Relaxed surfaces of CaNa2C2O6 (P-4)

Miller indices refer to the conventional cell with roughly a = 4.8 Å, c = 6.3 Å. A slab's termination, or an adsorbate's site, needn't be the most stable one. Unless it was free, the lattice is the bulk crystal's, which may come from another functional.

A (101) slab (12 C, 6 Ca, 12 Na and 36 O atoms), relaxed in r2SCAN with the first 24 atoms held:
66
Lattice="8.0244 0 0 0 9.7534 0 0 0 26.6384" pbc="T T F"
Na 5.454 0 11.383
Na 5.454 4.877 11.383
O 7.769 0.374 11.831
O 7.769 5.25 11.831
Ca 2.097 0 11.884
O 2.069 2.438 11.863
Ca 2.097 4.877 11.884
O 2.069 7.315 11.863
O 3.833 1.388 12.743
C 3.101 2.438 12.652
O 3.833 6.264 12.743
C 3.101 7.315 12.652
C 7.636 0 13.052
C 7.636 4.877 13.052
O 3.379 3.489 13.336
O 3.379 8.366 13.336
O 6.492 4.503 13.5
O 6.492 9.38 13.5
O 0.643 0 13.842
O 0.643 4.877 13.842
Na 5.282 2.438 14.322
Na 5.282 7.315 14.322
Na 2.49 0 15.256
Na 2.49 4.877 15.256
O 5.194 7.126 7.525
O 5.309 2.336 7.636
O 2.85 9.554 7.8
Ca 5.139 9.623 7.785
O 2.668 4.543 7.892
Na 0.472 9.681 7.918
Ca 4.909 4.707 8.096
C 6.15 7.161 8.394
O 6.905 8.211 8.449
C 6.125 2.287 8.643
O 6.844 1.223 8.799
C 2.478 4.615 9.141
C 2.814 9.45 9.079
O 6.331 6.191 9.207
O 6.199 3.257 9.471
O 1.315 4.603 9.683
O 1.7 9.31 9.687
O 3.924 9.511 9.762
O 3.524 4.729 9.946
Na 0.347 6.818 10.131
Na 0.181 2.585 10.459
O 7.458 7.172 15.624
O 7.256 2.308 15.69
Ca 7.154 4.792 15.715
Ca 7.262 9.556 15.753
O 4.799 5.31 15.994
O 4.488 1.137 16.099
C 0.57 7.163 16.243
C 0.343 2.308 16.351
O 1.24 8.236 16.381
O 5.13 8.762 16.423
O 0.958 1.216 16.584
O 1.007 6.056 16.744
C 4.441 0.052 16.81
O 0.828 3.422 16.788
C 4.852 4.861 17.232
Na 3.32 7.384 17.405
Na 2.984 2.27 17.556
O 3.775 4.551 17.831
O 6.026 4.745 17.774
O 3.676 9.722 17.824
Na 0.15 4.795 18.44

A (001) slab (4 C, 2 Ca, 4 Na and 12 O atoms), relaxed in r2SCAN with the first 8 atoms held:
22
Lattice="4.8767 0 0 0 4.8767 0 0 0 26.1151" pbc="T T F"
C 0 2.438 11.135
O 0.374 1.388 11.772
O 4.503 3.489 11.772
Na 2.438 0 12.233
Na 0 2.438 13.883
O 3.489 0.374 14.343
O 1.388 4.503 14.343
C 2.438 0 14.98
Na 0 2.438 7.624
O 3.521 0.309 7.934
O 1.356 4.567 7.934
C 2.438 0 8.548
O 0 2.438 9.837
Ca 0 0 9.863
O 2.438 0 9.861
Ca 0 0 16.252
O 2.438 0 16.278
O 0 2.438 16.254
C 0 2.438 17.567
O 0.309 1.356 18.181
O 4.567 3.521 18.181
Na 2.438 0 18.491

A (101) slab (6 C, 3 Ca, 6 Na and 18 O atoms), relaxed in r2SCAN with the first 11 atoms held:
33
Lattice="4.8767 0 0 0 8.0244 0 0 0 25.7047" pbc="T T F"
Na 0 5.454 11.383
O 4.503 7.769 11.831
Ca 0 2.097 11.884
O 2.438 2.069 11.863
C 2.438 3.101 12.652
O 3.489 3.833 12.743
C 0 7.636 13.052
O 1.388 3.379 13.336
O 0.374 6.492 13.5
O 0 0.643 13.842
Na 2.438 5.282 14.322
O 2.838 5.367 7.241
Na 0.624 0.701 7.742
O 0.36 2.934 7.705
Ca 0.512 5.201 7.666
C 2.946 6.506 7.841
O 4.072 7.108 7.835
O 1.93 7.004 8.462
C 0.118 2.919 8.976
O 4.76 1.808 9.567
O 0.147 4.037 9.63
Na 2.831 0.35 10.437
Na 0.053 2.354 15.405
O 2.696 7.368 15.376
O 4.11 4.632 15.828
Ca 0.249 7.149 15.843
C 2.695 0.43 16.09
O 1.608 1.074 16.271
O 3.778 0.836 16.632
O 1.234 5.216 16.625
C 0.188 4.454 16.695
Na 2.591 3.128 17.47
O 0.124 3.503 17.536

A (111) slab (8 C, 4 Ca, 8 Na and 24 O atoms), relaxed in r2SCAN with the first 16 atoms held:
44
Lattice="6.8967 0 0 3.4484 7.2457 0 0 0 27.1847" pbc="T T F"
Na 5.173 6.861 11.683
O 2.203 1.951 11.802
O 9.628 6.228 11.885
Ca 3.448 3.963 12.076
Na 5.173 1.066 12.469
C 1.724 2.031 12.991
O 1.245 0.992 13.574
O 5.173 3.112 13.576
O 1.724 3.174 13.609
O 4.165 5.042 14.076
C 5.173 4.255 14.194
Na 8.621 5.22 14.716
O 5.651 0.31 14.835
O 6.18 4.587 14.918
Ca 6.897 2.322 15.109
Na 5.173 6.671 15.501
O 4.906 6.084 7.871
C 4.867 7.239 8.41
O 2.583 0.549 8.744
O 0.344 0.603 8.719
Na 5.117 1.242 8.973
Ca 6.83 5.614 8.977
O 6.298 3.404 9.252
Na 1.504 2.425 9.624
C 5.527 3.616 10.255
O 8.82 4.828 10.331
O 7.912 6.849 10.618
O 4.812 2.663 10.727
O 5.442 4.801 10.777
C 8.798 5.97 10.938
C 5.113 0.457 15.993
O 7.921 6.731 16.535
O 1.887 1.433 16.596
O 5.217 1.582 16.641
O 8.072 3.541 16.678
C 1.971 2.629 17.092
Na 4.99 3.851 17.46
O 2.843 2.891 18.003
Ca 3.411 0.68 18.224
Na 8.611 5.124 18.158
O 3.857 5.76 18.164
O 6.084 5.715 18.359
C 4.919 6.278 18.657
O 1.492 0.108 19.337
